Relaxed structures from a DFT study of H on N's site in InAl7N8 (Cm)

They can include metastable forms and reference structures, such as a clean host or a free molecule. Learned potentials proposed many of the starting structures, and made any amorphous part.

A periodic cell (Al28HIn4N31, charge -3, atomic moments summing to 0.4 μB), relaxed in r2SCAN:
64
Lattice="-5.0701 6.3149 5.4776 5.0701 6.3149 -5.4776 -5.1002 6.3149 -5.4806" pbc="T T T"
In -0.029 12.624 -10.839
Al -0.106 11.222 -8.119
N -0.737 9.441 -7.496
Al -2.39 12.618 -7.413
Al -2.608 9.496 -7.331
Al -2.587 15.743 -7.334
H -1.084 13.628 -6.76
Al -0.026 6.313 -5.471
N 1.924 6.309 -5.462
Al -5.096 9.492 -5.459
N -3.149 9.487 -5.477
N 2.111 9.476 -5.478
In -0.008 9.569 -5.55
N -2.994 12.607 -5.513
Al -5.085 15.758 -5.459
N -3.135 15.752 -5.482
Al -2.504 14.163 -4.559
N -0.657 7.809 -4.54
Al -2.534 7.907 -4.547
Al 2.546 7.889 -4.51
N -5.755 8.071 -4.499
N -5.712 10.958 -4.491
Al -2.522 11.069 -4.547
N -5.709 14.294 -4.491
N -5.738 17.177 -4.5
N -0.662 11.175 -4.394
N -3.144 4.658 -2.765
Al -0.078 4.744 -2.767
N 1.801 4.702 -2.753
Al -0.069 7.877 -2.769
N 1.812 7.905 -2.756
N -3.146 7.969 -2.762
Al -5.071 11.04 -2.752
Al -5.075 14.226 -2.751
Al -5.162 7.74 -2.674
N -3.161 11.053 -2.721
Al 0.005 11.069 -2.685
N -3.161 14.201 -2.727
N -0.806 6.313 -2.023
N -5.778 9.509 -2.024
N -0.679 12.626 -1.892
Al -2.5 3.152 -1.841
N -0.584 3.15 -1.816
Al -2.791 6.309 -1.828
Al -2.495 9.475 -1.834
N -0.58 9.466 -1.815
Al -7.574 12.623 -1.829
N -5.65 12.63 -1.845
Al -2.568 12.627 -1.821
Al -5.048 6.288 -0.078
In 0 6.311 -0.102
In -5.075 9.385 -0.061
N -2.956 9.463 0.005
N -8.04 12.624 0
N -3.036 6.313 0.119
Al -7.609 11.025 0.932
N -5.731 11.135 0.941
Al -2.491 4.729 0.969
Al -2.491 7.894 0.97
Al -2.509 11.045 0.978
N -5.708 7.752 1.074
N -3.15 4.742 2.78
Al -5.065 7.864 2.787
N -3.152 7.871 2.781

A periodic cell (Al28HIn4N31, charge -1, atomic moments summing to 0.4 μB), relaxed in r2SCAN:
64
Lattice="-5.0701 6.3149 5.4776 5.0701 6.3149 -5.4776 -5.1002 6.3149 -5.4806" pbc="T T T"
Al -0.084 11.012 -8.196
N -0.786 9.417 -7.473
Al -2.459 12.675 -7.431
Al -2.651 9.487 -7.319
Al -2.647 15.816 -7.326
H 0.131 11.564 -6.637
N -2.996 6.332 -5.481
Al -0.053 6.334 -5.458
N 1.902 6.337 -5.456
N -3.181 9.499 -5.46
N 2.084 9.511 -5.489
In -0.037 9.563 -5.519
N -2.927 12.645 -5.549
N -3.175 15.792 -5.473
In -5.113 6.336 -5.417
Al -5.129 9.505 -5.445
N -0.688 7.821 -4.504
Al -2.57 7.912 -4.536
Al 2.517 7.932 -4.543
N -5.777 8.06 -4.472
N -5.74 10.986 -4.49
Al -2.545 11.08 -4.535
Al -2.542 14.215 -4.543
N -5.727 14.311 -4.494
N -5.767 17.225 -4.496
N -0.694 11.2 -4.399
N -3.197 4.733 -2.765
Al -0.052 4.764 -2.756
Al -0.055 7.903 -2.761
N 1.843 7.933 -2.754
N 1.85 4.75 -2.74
Al -5.209 7.905 -2.656
N -3.23 7.917 -2.729
Al -5.112 11.071 -2.743
N -3.201 11.059 -2.723
Al -0.038 11.091 -2.69
Al -5.111 14.217 -2.743
N -3.198 14.233 -2.728
N -0.752 6.333 -2.003
N -5.85 9.557 -1.989
N -0.723 12.651 -1.908
Al -2.525 3.183 -1.844
N -0.602 3.188 -1.811
Al -2.649 6.328 -1.825
Al -2.534 9.479 -1.835
N -0.609 9.477 -1.823
N -5.683 12.646 -1.83
Al -2.61 12.648 -1.824
Al -7.606 12.651 -1.832
In 0.039 6.33 -0.075
In -5.092 9.419 -0.048
N -2.975 9.484 0
Al -0.021 9.467 0.014
Al -5.046 6.354 0.077
N -3.083 6.352 0.068
Al -7.619 11.063 0.924
Al -2.546 11.063 0.947
Al -2.524 4.763 0.955
Al -2.51 7.921 0.96
N -5.742 11.156 0.968
N -5.756 7.8 1.081
N -3.194 4.783 2.761
Al -5.1 7.895 2.794
N -3.19 7.891 2.763

A periodic cell (Al28HIn4N31, charge +1, atomic moments summing to 0.4 μB), relaxed in r2SCAN:
64
Lattice="-5.0701 6.3149 5.4776 5.0701 6.3149 -5.4776 -5.1002 6.3149 -5.4806" pbc="T T T"
Al 0.036 10.917 -8.19
H -0.971 12.862 -7.848
N -0.743 9.435 -7.423
Al -2.7 12.667 -7.378
Al -2.627 9.467 -7.298
Al -2.639 15.797 -7.298
In -5.078 6.305 -5.472
N -2.973 6.308 -5.471
N -3.161 9.471 -5.45
In 0.007 9.475 -5.471
N 2.117 9.483 -5.48
In -5.076 12.634 -5.485
N -2.925 12.625 -5.527
Al -0.03 6.312 -5.437
N 1.924 6.313 -5.448
Al -5.106 15.783 -5.422
N -3.157 15.78 -5.448
N -0.681 7.782 -4.468
Al -2.55 7.883 -4.534
Al 2.527 7.903 -4.545
N -5.765 8.031 -4.534
N -5.716 10.936 -4.464
Al -2.542 11.044 -4.525
Al -2.526 14.197 -4.536
N -5.72 14.316 -4.451
N -0.675 11.12 -4.397
N -5.743 17.259 -4.422
Al -5.102 8.049 -2.839
N -3.158 4.712 -2.719
Al -0.037 4.748 -2.739
N 1.89 4.745 -2.72
N -3.226 7.886 -2.702
Al -0.056 7.896 -2.727
N 1.849 7.927 -2.747
Al -5.093 11.046 -2.714
N -3.185 11.027 -2.711
Al -0.01 11.051 -2.673
Al -5.08 14.198 -2.713
N -3.167 14.214 -2.723
N -0.714 6.316 -1.962
N -5.82 9.477 -1.947
N -0.708 12.625 -1.945
Al -2.483 3.14 -1.826
N -0.572 3.157 -1.837
Al -2.607 6.301 -1.801
Al -2.505 9.474 -1.81
N -0.591 9.465 -1.78
Al -7.582 12.631 -1.823
N -5.661 12.623 -1.808
Al -2.594 12.621 -1.822
Al -0.002 3.177 -0.002
In -5.049 9.447 -0.001
N -2.942 9.469 0.02
N -3.075 6.311 0.075
Al -4.984 6.234 0.19
Al -7.599 11.048 0.938
Al -2.492 4.714 0.979
N -5.715 7.747 1.001
Al -2.495 7.907 0.985
N -5.727 11.146 0.994
Al -2.526 11.054 0.958
N -3.165 4.756 2.774
Al -5.076 7.866 2.762
N -3.166 7.877 2.774

A periodic cell (Al28HIn4N31, charge +2), relaxed in r2SCAN:
64
Lattice="-5.0701 6.3149 5.4776 5.0701 6.3149 -5.4776 -5.1002 6.3149 -5.4806" pbc="T T T"
Al -0.02 11.022 -8.203
N -0.727 9.472 -7.446
Al -2.605 9.463 -7.34
Al -2.524 12.61 -7.297
N -0.596 12.616 -7.294
Al -2.629 15.787 -7.307
In -5.101 6.345 -5.475
N -3.002 6.34 -5.46
N 2.134 9.439 -5.461
N -3.152 9.47 -5.459
In -0.024 9.515 -5.501
N -2.982 12.626 -5.473
In -5.093 12.662 -5.477
N -3.166 15.789 -5.46
Al -0.024 12.627 -5.416
Al -5.112 15.799 -5.447
N -0.618 7.79 -4.475
Al -2.51 7.895 -4.528
Al 2.166 7.859 -4.53
H -5.665 7.954 -4.476
N -5.743 10.909 -4.48
Al -2.538 11.072 -4.51
Al -2.55 14.209 -4.528
N -5.759 14.337 -4.465
N -5.752 17.297 -4.469
N -0.665 11.17 -4.444
Al -0.017 4.772 -2.755
N -3.185 4.707 -2.709
N 1.895 4.749 -2.719
N -3.172 7.904 -2.727
Al -0.043 7.88 -2.695
N 1.9 7.863 -2.706
Al -5.091 11.029 -2.732
N -3.183 11.031 -2.715
Al -0.008 11.069 -2.704
Al -5.101 14.221 -2.727
N -3.188 14.22 -2.716
Al -5.019 7.885 -2.529
N -0.715 6.309 -1.957
N -5.803 9.446 -2.002
N -0.717 12.651 -1.931
Al -2.505 3.141 -1.839
N -0.578 3.158 -1.835
Al -2.591 6.285 -1.82
Al -2.49 9.489 -1.817
N -0.578 9.476 -1.811
Al -7.601 12.631 -1.839
N -5.68 12.616 -1.83
Al -2.612 12.63 -1.842
Al 0.085 3.342 -0.107
N -3.145 6.299 0.025
In -5.084 9.482 -0.001
N -2.972 9.467 0.001
Al -5.142 12.608 0.004
N -3.167 12.601 0.013
Al -2.536 7.89 0.95
Al -2.531 4.725 0.963
N -5.739 7.786 1.004
Al -7.639 11.046 0.954
Al -2.538 11.033 0.955
N -5.763 11.165 0.994
Al -5.077 7.875 2.737
N -3.167 4.747 2.766
N -3.173 7.874 2.757

A periodic cell (Al28HIn4N31), relaxed in r2SCAN:
64
Lattice="-5.0701 6.3149 5.4776 5.0701 6.3149 -5.4776 -5.1002 6.3149 -5.4806" pbc="T T T"
H -1.454 13.544 -9.21
Al -0.005 11.05 -8.233
N -0.688 9.48 -7.475
Al -2.572 9.5 -7.355
Al -2.499 12.661 -7.318
Al -2.649 15.794 -7.305
N -0.557 12.601 -7.248
Al -4.984 9.476 -5.556
N -3.061 9.524 -5.5
In 0.006 9.498 -5.505
In -5.074 12.638 -5.505
N -2.962 12.642 -5.476
N -3.153 15.804 -5.455
Al -5.105 15.863 -5.458
In -5.096 6.671 -5.419
N 2.167 9.398 -5.435
Al -2.54 7.905 -4.559
N -0.646 7.799 -4.482
N -5.706 10.876 -4.521
Al -2.502 11.08 -4.534
Al -2.531 14.222 -4.539
N -5.728 14.355 -4.497
N -5.701 17.393 -4.52
Al 2.27 7.805 -4.427
N -0.625 11.172 -4.445
Al 0.001 4.78 -2.772
Al -5.085 11.015 -2.77
Al -5.075 14.226 -2.755
N -3.168 4.707 -2.71
N 1.926 4.786 -2.744
Al -5.099 7.838 -2.725
N -3.18 7.911 -2.728
Al -0.1 7.905 -2.693
N -3.176 11.041 -2.734
Al -0.003 11.097 -2.688
N -3.163 14.228 -2.727
N 1.763 7.907 -2.614
N -5.817 9.423 -2.051
N -0.735 6.309 -1.972
N -0.55 3.188 -1.875
N -5.664 12.618 -1.875
N -0.7 12.661 -1.932
Al -2.465 3.144 -1.829
Al -2.606 6.298 -1.827
Al -2.504 9.495 -1.833
N -0.606 9.511 -1.812
Al -7.587 12.634 -1.845
Al -2.591 12.638 -1.833
In -5.071 9.475 -0.054
N -3.114 6.297 0.036
N -2.954 9.485 -0.002
N -8.003 12.636 -0.018
Al -5.154 12.623 -0.01
N -3.209 12.612 -0.009
Al -5.064 6.313 0.056
Al -2.508 7.904 0.94
Al -7.627 11.067 0.937
Al -2.495 11.088 0.923
Al -2.492 4.702 0.957
N -5.716 7.794 0.99
N -5.74 11.156 0.971
Al -5.067 7.89 2.733
N -3.148 7.894 2.747
N -3.155 4.756 2.754

A periodic cell (Al28HIn4N31, charge -2), relaxed in r2SCAN:
64
Lattice="-5.0701 6.3149 5.4776 5.0701 6.3149 -5.4776 -5.1002 6.3149 -5.4806" pbc="T T T"
H -1.456 13.374 -9.191
Al -0.004 11.098 -8.25
N -0.71 9.494 -7.511
Al -2.593 9.518 -7.353
Al -2.457 12.699 -7.378
Al -2.615 15.783 -7.342
N -0.533 12.583 -7.175
N -3.116 9.535 -5.504
In -0.044 9.507 -5.521
N 2.082 9.475 -5.487
In -5.053 12.623 -5.508
N -2.947 12.658 -5.506
N -3.133 15.803 -5.475
Al -5.084 15.873 -5.463
In -5.182 6.818 -5.238
Al 2.432 7.829 -4.575
N -0.716 7.813 -4.495
Al -2.648 7.896 -4.511
N -5.726 10.875 -4.527
Al -2.517 11.082 -4.544
Al -2.516 14.227 -4.549
N -5.715 14.353 -4.518
N -5.704 17.372 -4.537
N -0.646 11.171 -4.422
Al 0.016 4.798 -2.803
N 1.933 4.805 -2.757
Al -5.082 10.997 -2.778
Al -5.082 14.237 -2.77
N -3.159 4.736 -2.722
Al -4.938 7.782 -2.734
Al -0.081 7.92 -2.735
N 1.798 7.937 -2.713
N -3.173 11.047 -2.736
Al 0.009 11.105 -2.68
N -3.167 14.242 -2.742
N -3.02 7.942 -2.587
N -5.775 9.389 -2.057
N -0.682 6.315 -1.976
N -0.561 3.233 -1.934
Al -7.603 12.647 -1.852
N -5.678 12.625 -1.916
N -0.69 12.639 -1.946
Al -2.47 3.167 -1.842
Al -2.55 6.308 -1.798
Al -2.449 9.526 -1.793
N -0.557 9.523 -1.805
Al -2.566 12.65 -1.831
Al 0.006 3.097 -0.082
In -5.062 9.482 -0.057
N -8.004 12.637 -0.052
N -3.284 12.604 -0.051
N -2.947 9.517 0.023
Al -5.202 12.647 -0.03
Al -5.058 6.306 0.092
N -3.098 6.316 0.057
Al -2.511 4.713 0.946
Al -2.5 7.93 0.941
Al -7.639 11.094 0.916
Al -2.489 11.135 0.915
N -5.706 7.806 1.005
N -5.756 11.17 0.954
N -3.14 4.758 2.743
N -3.154 7.91 2.741
Al -5.081 7.887 2.769

A periodic cell (Al28HIn4N31, charge -1, atomic moments summing to 0.5 μB), relaxed in r2SCAN:
64
Lattice="-5.0701 6.3149 5.4776 5.0701 6.3149 -5.4776 -5.1002 6.3149 -5.4806" pbc="T T T"
H -1.491 13.378 -9.212
Al -0.009 11.069 -8.236
N -0.703 9.483 -7.485
Al -2.475 12.677 -7.355
Al -2.588 9.503 -7.346
Al -2.63 15.783 -7.319
N -0.543 12.585 -7.197
N 2.126 9.427 -5.455
N -3.097 9.519 -5.493
In -0.014 9.496 -5.508
In -5.062 12.623 -5.502
N -2.954 12.645 -5.493
N -3.144 15.798 -5.462
Al -5.095 15.859 -5.456
In -5.155 6.743 -5.322
N -0.676 7.8 -4.487
Al 2.356 7.797 -4.496
Al -2.579 7.901 -4.529
N -5.719 10.87 -4.522
Al -2.513 11.075 -4.538
Al -2.526 14.218 -4.541
N -5.725 14.345 -4.503
N -5.701 17.371 -4.526
N -0.638 11.162 -4.428
Al 0.006 4.785 -2.786
Al -5.089 10.998 -2.771
Al -5.085 14.226 -2.757
N -3.168 4.718 -2.709
N 1.927 4.787 -2.747
Al -5.006 7.797 -2.717
Al -0.088 7.908 -2.71
N 1.782 7.922 -2.665
N -3.179 11.037 -2.734
Al 0 11.097 -2.677
N -3.17 14.23 -2.731
N -3.086 7.924 -2.65
N -0.705 6.307 -1.969
N -5.794 9.394 -2.049
N -0.561 3.209 -1.905
N -5.681 12.613 -1.89
N -0.702 12.644 -1.932
Al -2.471 3.151 -1.833
Al -2.575 6.298 -1.806
Al -2.475 9.507 -1.805
N -0.582 9.512 -1.803
Al -7.604 12.637 -1.836
Al -2.586 12.636 -1.834
Al 0.052 3.118 -0.075
In -5.068 9.474 -0.05
N -2.952 9.497 0.018
N -8.024 12.642 -0.02
Al -5.179 12.627 -0.02
N -3.258 12.597 -0.037
Al -5.062 6.305 0.085
N -3.107 6.3 0.052
Al -2.508 7.912 0.947
Al -7.642 11.077 0.932
Al -2.49 11.111 0.924
Al -2.503 4.701 0.958
N -5.714 7.797 1.005
N -5.756 11.159 0.965
N -3.15 4.754 2.757
Al -5.078 7.883 2.758
N -3.156 7.896 2.75

A periodic cell (Al28HIn4N31, charge +1, atomic moments summing to 0.5 μB), relaxed in r2SCAN:
64
Lattice="-5.0701 6.3149 5.4776 5.0701 6.3149 -5.4776 -5.1002 6.3149 -5.4806" pbc="T T T"
Al -0.016 11.042 -8.225
N -0.702 9.476 -7.472
Al -2.579 9.477 -7.36
Al -2.528 12.617 -7.286
N -0.597 12.599 -7.259
Al -2.637 15.789 -7.297
N -2.958 6.327 -5.484
N 1.895 6.303 -5.466
In -5.088 6.533 -5.469
N 2.15 9.414 -5.455
N -3.08 9.505 -5.49
In -0.007 9.5 -5.51
In -5.094 12.634 -5.486
N -2.983 12.631 -5.463
Al -5.113 15.835 -5.454
N -3.165 15.796 -5.454
Al -2.526 7.901 -4.55
N -0.635 7.795 -4.475
Al 2.278 7.842 -4.467
N -5.716 10.851 -4.508
Al -2.515 11.076 -4.518
Al -2.543 14.215 -4.533
N -5.743 14.343 -4.485
N -5.721 17.365 -4.506
N -0.641 11.164 -4.447
H -6.188 7.674 -3.988
Al -0.01 4.785 -2.77
Al -5.086 11.013 -2.75
N -3.181 4.71 -2.714
N 1.911 4.763 -2.737
N -3.21 7.905 -2.741
Al -0.059 7.889 -2.695
N 1.842 7.87 -2.653
N -3.179 11.034 -2.723
Al -0.004 11.076 -2.7
Al -5.084 14.222 -2.747
N -3.174 14.224 -2.722
Al -5.091 7.866 -2.575
N -0.729 6.314 -1.963
N -5.81 9.451 -1.99
N -0.57 3.184 -1.887
N -5.664 12.617 -1.857
N -0.713 12.647 -1.95
Al -2.489 3.145 -1.838
Al -2.604 6.292 -1.83
Al -2.502 9.488 -1.832
N -0.594 9.486 -1.816
Al -7.586 12.629 -1.848
Al -2.601 12.634 -1.837
Al 0.127 3.238 -0.138
N -3.127 6.294 0.027
In -5.069 9.486 -0.005
N -2.955 9.476 -0.002
Al -5.138 12.625 -0.003
Al -5.079 6.306 0.062
Al -2.521 7.894 0.942
Al -7.633 11.056 0.944
Al -2.51 11.063 0.933
Al -2.508 4.7 0.953
N -5.729 7.787 0.992
N -5.752 11.173 0.98
Al -5.075 7.879 2.73
N -3.161 7.878 2.747
N -3.156 4.746 2.755

A periodic cell (Al28HIn4N31, charge +2), relaxed in r2SCAN:
64
Lattice="-5.0701 6.3149 5.4776 5.0701 6.3149 -5.4776 -5.1002 6.3149 -5.4806" pbc="T T T"
Al -0.003 10.989 -8.199
N -0.715 9.437 -7.45
Al -2.594 9.426 -7.334
Al -2.508 12.577 -7.293
N -0.579 12.583 -7.291
Al -2.61 15.75 -7.298
Al -4.995 9.599 -5.567
In -5.077 6.32 -5.464
N -2.974 6.302 -5.453
N 2.139 9.402 -5.451
In -0.025 9.499 -5.509
In -5.076 12.619 -5.467
N -2.966 12.589 -5.468
N -3.153 15.754 -5.452
N -3.123 9.433 -5.45
Al -0.008 12.598 -5.411
Al -5.097 15.763 -5.438
N -0.57 7.755 -4.47
Al 2.074 7.822 -4.522
Al -2.483 7.857 -4.519
H -5.551 7.95 -4.472
N -5.726 10.865 -4.473
Al -2.523 11.037 -4.502
Al -2.535 14.173 -4.523
N -5.741 14.299 -4.46
N -5.735 17.266 -4.464
N -0.65 11.143 -4.436
N -3.169 4.667 -2.698
Al -0.002 4.732 -2.743
N 1.912 4.714 -2.713
Al -0.034 7.845 -2.672
N 1.907 7.829 -2.69
N -3.144 7.869 -2.719
Al -5.073 10.99 -2.727
N -3.166 10.995 -2.707
Al 0.008 11.037 -2.696
Al -5.083 14.183 -2.722
N -3.17 14.18 -2.709
Al -4.996 7.851 -2.536
N -5.785 9.409 -1.997
N -0.701 6.271 -1.946
N -0.698 12.617 -1.919
Al -2.488 3.1 -1.827
N -0.561 3.12 -1.821
Al -2.576 6.247 -1.81
N -0.563 9.445 -1.801
Al -2.474 9.454 -1.808
Al -7.583 12.596 -1.833
N -5.664 12.578 -1.828
Al -2.594 12.593 -1.83
N -3.13 6.258 0.034
In -5.067 9.442 0.006
N -2.955 9.431 0.011
Al -5.135 12.557 0.003
N -3.162 12.559 0.018
Al -2.514 4.684 0.974
N -5.725 7.752 1.014
Al -2.519 7.852 0.955
Al -7.622 11.006 0.966
Al -2.522 11.001 0.96
N -5.748 11.124 1.005
Al -5.06 7.841 2.745
N -3.151 4.71 2.776
N -3.156 7.836 2.762

A periodic cell (Al56HIn8N63, charge +2), relaxed in r2SCAN:
128
Lattice="-10.1702 -6.3149 -0.003 10.1702 -6.3149 0.003 0.0301 -6.3149 10.9582" pbc="T T T"
In -0.017 -12.579 0.02
N -2.951 -9.508 0.02
N 1.935 -9.473 0.023
N -8.091 -6.283 0.018
Al -5.09 -6.302 0.039
N -3.139 -6.329 0.031
In 0.019 -6.284 0.004
N 2.14 -6.309 0.01
Al 5.009 -6.343 0.011
N 6.994 -6.348 0.016
N -2.953 -3.159 0.008
Al -0.015 -3.144 0.04
N 1.942 -3.144 0.033
Al -2.965 -11.088 0.952
H -0.541 -10.964 1.017
Al 2.574 -11.047 0.959
N -0.643 -8.037 1.002
Al -7.632 -7.876 0.963
Al -2.531 -7.905 0.962
Al 2.564 -7.88 0.97
Al 7.631 -7.91 0.971
N -5.751 -7.755 1.02
N 4.43 -7.792 1.019
N -5.736 -4.84 1.016
N 4.488 -4.838 1.01
Al -2.529 -4.736 0.959
Al 2.568 -4.726 0.96
N -0.65 -4.61 1.023
N -0.654 -1.642 1.018
N -3.183 -11.08 2.779
N 1.914 -11.034 2.759
N -8.26 -7.907 2.766
Al -5.087 -7.869 2.76
N -3.168 -7.884 2.758
Al 0.01 -7.912 2.753
N 1.913 -7.916 2.762
Al 5.08 -7.879 2.765
N 6.995 -7.88 2.768
Al -5.078 -4.752 2.759
N -3.167 -4.757 2.763
Al 5.038 -4.753 2.795
Al 0.009 -4.718 2.761
N 1.93 -4.717 2.762
Al 0.004 -1.607 2.763
Al 0.074 -11.055 2.948
N -0.708 -9.496 3.484
N -5.785 -6.31 3.523
N 4.371 -6.322 3.529
N -0.703 -3.158 3.52
Al -2.502 -12.65 3.664
N -0.577 -12.636 3.66
Al 2.512 -12.646 3.664
Al -7.577 -9.468 3.661
N -5.654 -9.465 3.665
Al -2.605 -9.469 3.655
Al 2.611 -9.456 3.667
N 4.519 -9.473 3.666
Al 7.577 -9.479 3.662
Al -2.488 -6.316 3.656
N -0.563 -6.325 3.654
Al 2.485 -6.316 3.662
In -5.065 -12.633 5.482
N -2.952 -12.63 5.485
Al -0.004 -12.634 5.538
N 1.941 -12.627 5.503
In -10.143 -9.474 5.473
N -8.034 -9.47 5.486
Al -5.089 -9.468 5.518
N -3.133 -9.475 5.5
In 0.01 -9.452 5.488
N 2.12 -9.469 5.484
Al 5.081 -9.47 5.52
N 7.032 -9.472 5.51
In -5.058 -6.31 5.479
N -2.948 -6.317 5.484
Al -0.005 -6.308 5.513
N 1.942 -6.311 5.507
Al -2.531 -14.208 6.438
Al 2.569 -14.208 6.433
Al -2.521 -11.054 6.437
Al 7.646 -11.053 6.432
Al -7.6 -11.049 6.429
Al 2.563 -11.046 6.435
Al -2.525 -7.891 6.434
Al 2.56 -7.889 6.438
N -0.651 -14.099 6.488
N -0.64 -11.158 6.491
N -5.722 -10.936 6.493
N 4.438 -10.935 6.489
N -5.726 -8.003 6.489
N 4.437 -8.005 6.495
N -0.647 -7.765 6.503
N -0.645 -4.846 6.494
Al 0.013 -14.171 8.213
N 1.922 -14.192 8.245
N -8.244 -11.063 8.24
Al 0.007 -11.057 8.238
N 1.919 -11.063 8.243
Al -5.071 -11.036 8.234
N -3.156 -11.036 8.246
Al 5.087 -11.031 8.226
N 7.004 -11.035 8.245
Al -5.074 -7.911 8.226
N -3.158 -7.912 8.244
Al 0.008 -7.865 8.245
Al 5.088 -7.904 8.231
Al 0.02 -4.752 8.221
N -3.163 -14.231 8.255
N 1.918 -7.863 8.251
N -0.681 -12.628 9.008
N -5.764 -9.471 9
N 4.386 -9.469 8.988
N -0.697 -6.284 9.037
Al -2.488 -15.797 9.122
N -0.56 -15.786 9.133
Al 2.532 -15.788 9.105
Al -7.563 -12.62 9.131
Al -2.573 -12.63 9.132
Al 2.606 -12.624 9.121
N 4.525 -12.63 9.133
Al 7.577 -12.629 9.117
Al -2.469 -9.474 9.131
Al 2.495 -9.465 9.126
N -5.643 -12.628 9.156
N -0.547 -9.458 9.153
In -5.091 -15.733 10.927
Al 0.106 -15.618 10.86
In -5.031 -9.475 10.951

A periodic cell (Al56HIn8N63), relaxed in r2SCAN:
128
Lattice="-10.1702 -6.3149 -0.003 10.1702 -6.3149 0.003 0.0301 -6.3149 10.9582" pbc="T T T"
In -5.081 -9.464 0.001
Al -5.109 -6.317 0.04
N -3.139 -6.34 0.041
In -0.005 -6.317 0.009
N 2.112 -6.302 0.007
Al 5.01 -6.323 0.027
N 6.947 -6.338 0.018
In -5.066 -3.149 0.002
N -2.949 -3.145 0.02
Al -0.026 -3.088 0.04
N 1.925 -3.149 0.028
In -0.013 -12.27 0.081
N -2.924 -9.561 0.066
Al 2.548 -11.053 0.935
Al -7.64 -7.879 0.944
N -0.631 -8.087 0.975
Al -2.518 -7.935 0.967
Al 2.558 -7.874 0.957
Al 7.663 -7.865 0.956
N -5.743 -7.783 1.019
N 4.425 -7.78 1.026
N -5.734 -4.844 1.014
N 4.418 -4.843 1.026
Al -2.53 -4.733 0.957
Al 2.529 -4.723 0.957
N -0.65 -4.599 1.007
N -0.62 -1.551 0.972
Al -2.808 -11.149 1.078
H -1.427 -11.699 1.766
Al -0.013 -7.948 2.727
Al 10.159 -7.897 2.742
Al -0.024 -11.112 2.768
Al 5.082 -11.065 2.757
N 1.893 -11.041 2.757
N -8.269 -7.907 2.761
Al -5.105 -7.87 2.761
N -3.182 -7.881 2.767
N 1.893 -7.926 2.758
Al 5.075 -7.867 2.764
N 6.995 -7.861 2.766
N -3.173 -4.751 2.766
Al -0.012 -4.72 2.751
N 1.902 -4.719 2.772
Al 4.967 -4.744 2.81
N -3.338 -11.053 2.885
N -0.749 -9.534 3.449
N -5.797 -6.305 3.522
N 4.33 -6.334 3.544
N -0.711 -3.153 3.504
N -0.575 -6.341 3.643
N -0.561 -12.659 3.725
Al -2.499 -12.616 3.666
Al 2.486 -12.635 3.656
Al -7.607 -9.458 3.663
Al -2.649 -9.477 3.673
Al 2.59 -9.476 3.65
N 4.512 -9.471 3.665
Al 7.571 -9.463 3.654
N -5.701 -9.442 3.685
Al -2.498 -6.317 3.654
Al 2.454 -6.329 3.663
In 0 -9.475 5.442
In -5.065 -12.631 5.479
N -2.956 -12.633 5.505
Al 0.002 -12.631 5.547
N 1.951 -12.623 5.512
In 5.104 -12.624 5.478
N -8.052 -9.469 5.494
Al -5.103 -9.466 5.524
N -3.144 -9.466 5.528
N 2.116 -9.472 5.476
Al 5.076 -9.469 5.519
N 7.03 -9.47 5.511
In 10.177 -9.468 5.472
N -2.954 -6.316 5.487
Al -0.018 -6.322 5.51
N 1.928 -6.317 5.513
Al 2.562 -14.205 6.436
Al -7.614 -11.05 6.434
Al 7.645 -11.053 6.44
Al 2.558 -11.041 6.44
Al -2.52 -7.887 6.448
Al 2.553 -7.897 6.438
Al -2.525 -14.209 6.452
N -0.648 -14.097 6.499
N -0.643 -11.152 6.499
Al -2.524 -11.055 6.45
N -5.733 -10.937 6.493
N 4.438 -10.933 6.496
N -5.731 -7.998 6.495
N 4.436 -8.008 6.501
N -0.639 -7.787 6.498
N -0.647 -4.853 6.486
Al 0.013 -14.173 8.227
N 1.927 -14.184 8.24
Al 5.1 -14.217 8.235
N -8.241 -11.063 8.242
N 1.918 -11.056 8.246
Al -5.07 -11.038 8.234
Al 0.003 -11.048 8.246
Al 5.092 -11.031 8.238
N 1.923 -7.872 8.242
Al 5.093 -7.912 8.243
Al 0.011 -4.755 8.23
N -3.159 -14.244 8.27
N -3.157 -11.038 8.257
N 7.009 -11.035 8.252
N -3.158 -7.904 8.252
Al 0.008 -7.859 8.266
N -0.687 -12.62 9.007
N -5.747 -9.468 8.995
N 4.396 -9.473 9.012
N -0.686 -6.299 9.042
N -0.547 -15.768 9.104
Al 2.543 -15.777 9.107
Al -7.562 -12.632 9.137
N -5.631 -12.629 9.143
Al -2.576 -12.638 9.143
Al 2.596 -12.621 9.128
N 4.512 -12.625 9.137
Al 7.596 -12.626 9.147
Al -2.475 -9.469 9.141
Al 2.5 -9.463 9.138
Al -2.46 -15.81 9.155
N -0.56 -9.457 9.152
Al 0.123 -15.816 10.903
N 2.043 -15.748 10.955
N -7.999 -12.635 10.952
